Relaxed structures: HPbSeCl

Biaxial strain was applied to HPbSeCl in the (001) plane. Positive strain is tensile. Indices refer to the conventional cell of the ordered crystal (C2/m). The atoms and the rest of the lattice relaxed, so that the only stress is the imposed one.

HPbSeCl (C2/m), relaxed in LDA (SIESTA):
{"group": "C2/m", "cell": {"a": 10.995, "b": 4.24, "c": 8.512, "beta": 114.87}, "sites": [["Cl", "4i", 0.1015, 0.5, 0.8913], ["H", "4i", 0.0699, 0, 0.6546], ["Pb", "4i", 0.1695, 0, 0.1814], ["Se", "4i", 0.1776, 0, 0.5885]]}

HPbSeCl (C2/m), -1.5% biaxial strain in the (001) plane, relaxed in r2SCAN+rVV10 (our DFT code):
{"group": "C2/m", "cell": {"a": 10.895, "b": 4.219, "c": 9.441, "beta": 115.24}, "sites": [["Cl", "4i", 0.0983, 0.5, 0.8873], ["H", "4i", 0.0791, 0, 0.6598], ["Pb", "4i", 0.1749, 0, 0.1711], ["Se", "4i", 0.1879, 0, 0.6072]]}

HPbSeCl (C2/m), -1.5% biaxial strain in the (001) plane, relaxed in rVV10 (our DFT code):
{"group": "C2/m", "cell": {"a": 10.846, "b": 4.239, "c": 9.737, "beta": 115.35}, "sites": [["Cl", "4i", 0.0921, 0.5, 0.8846], ["H", "4i", 0.0759, 0, 0.6541], ["Pb", "4i", 0.1733, 0, 0.1686], ["Se", "4i", 0.1903, 0, 0.6078]]}

HPbSeCl (C2/m), +1.5% biaxial strain in the (001) plane, relaxed in r2SCAN+rVV10 (our DFT code):
{"group": "C2/m", "cell": {"a": 11.227, "b": 4.348, "c": 8.815, "beta": 114.84}, "sites": [["Cl", "4i", 0.1051, 0.5, 0.8924], ["H", "4i", 0.0783, 0, 0.657], ["Pb", "4i", 0.1783, 0, 0.1807], ["Se", "4i", 0.1812, 0, 0.5956]]}

HPbSeCl (C2/m), +1.5% biaxial strain in the (001) plane, relaxed in rVV10 (our DFT code):
{"group": "C2/m", "cell": {"a": 11.171, "b": 4.368, "c": 9.027, "beta": 114.88}, "sites": [["Cl", "4i", 0.1001, 0.5, 0.8901], ["H", "4i", 0.0765, 0, 0.6547], ["Pb", "4i", 0.1752, 0, 0.178], ["Se", "4i", 0.1825, 0, 0.5955]]}

HPbSeCl (C2/m), +3% biaxial strain in the (001) plane, relaxed in r2SCAN+rVV10 (our DFT code):
{"group": "C2/m", "cell": {"a": 11.393, "b": 4.412, "c": 8.678, "beta": 115.22}, "sites": [["Cl", "4i", 0.1064, 0.5, 0.8925], ["H", "4i", 0.0786, 0, 0.6545], ["Pb", "4i", 0.1806, 0, 0.1817], ["Se", "4i", 0.1807, 0, 0.5936]]}

HPbSeCl (C2/m), +3% biaxial strain in the (001) plane, relaxed in rVV10 (our DFT code):
{"group": "C2/m", "cell": {"a": 11.337, "b": 4.432, "c": 8.838, "beta": 115.15}, "sites": [["Cl", "4i", 0.1017, 0.5, 0.8906], ["H", "4i", 0.0767, 0, 0.6526], ["Pb", "4i", 0.177, 0, 0.1796], ["Se", "4i", 0.1813, 0, 0.5927]]}

HPbSeCl (C2/m), +3% biaxial strain in the (001) plane, relaxed in LDA (SIESTA):
{"group": "C2/m", "cell": {"a": 11.319, "b": 4.367, "c": 8.312, "beta": 116.07}, "sites": [["Cl", "4i", 0.1029, 0.5, 0.8897], ["H", "4i", 0.0715, 0, 0.65], ["Pb", "4i", 0.174, 0, 0.1803], ["Se", "4i", 0.1778, 0, 0.5864]]}

HPbSeCl (C2/m), +3% biaxial strain in the (001) plane, other dimensions held, relaxed in r2SCAN+rVV10 (our DFT code):
{"group": "C2/m", "cell": {"a": 11.396, "b": 4.412, "c": 9.075, "beta": 115.38}, "sites": [["Cl", "4i", 0.1058, 0.5, 0.893], ["H", "4i", 0.0804, 0, 0.6563], ["Pb", "4i", 0.1834, 0, 0.1769], ["Se", "4i", 0.1845, 0, 0.6017]]}

HPbSeCl (C2/m), +3% biaxial strain in the (001) plane, other dimensions held, relaxed in rVV10 (our DFT code):
{"group": "C2/m", "cell": {"a": 11.34, "b": 4.432, "c": 9.387, "beta": 115.69}, "sites": [["Cl", "4i", 0.0996, 0.5, 0.8901], ["H", "4i", 0.0787, 0, 0.6528], ["Pb", "4i", 0.1807, 0, 0.1719], ["Se", "4i", 0.1875, 0, 0.6039]]}
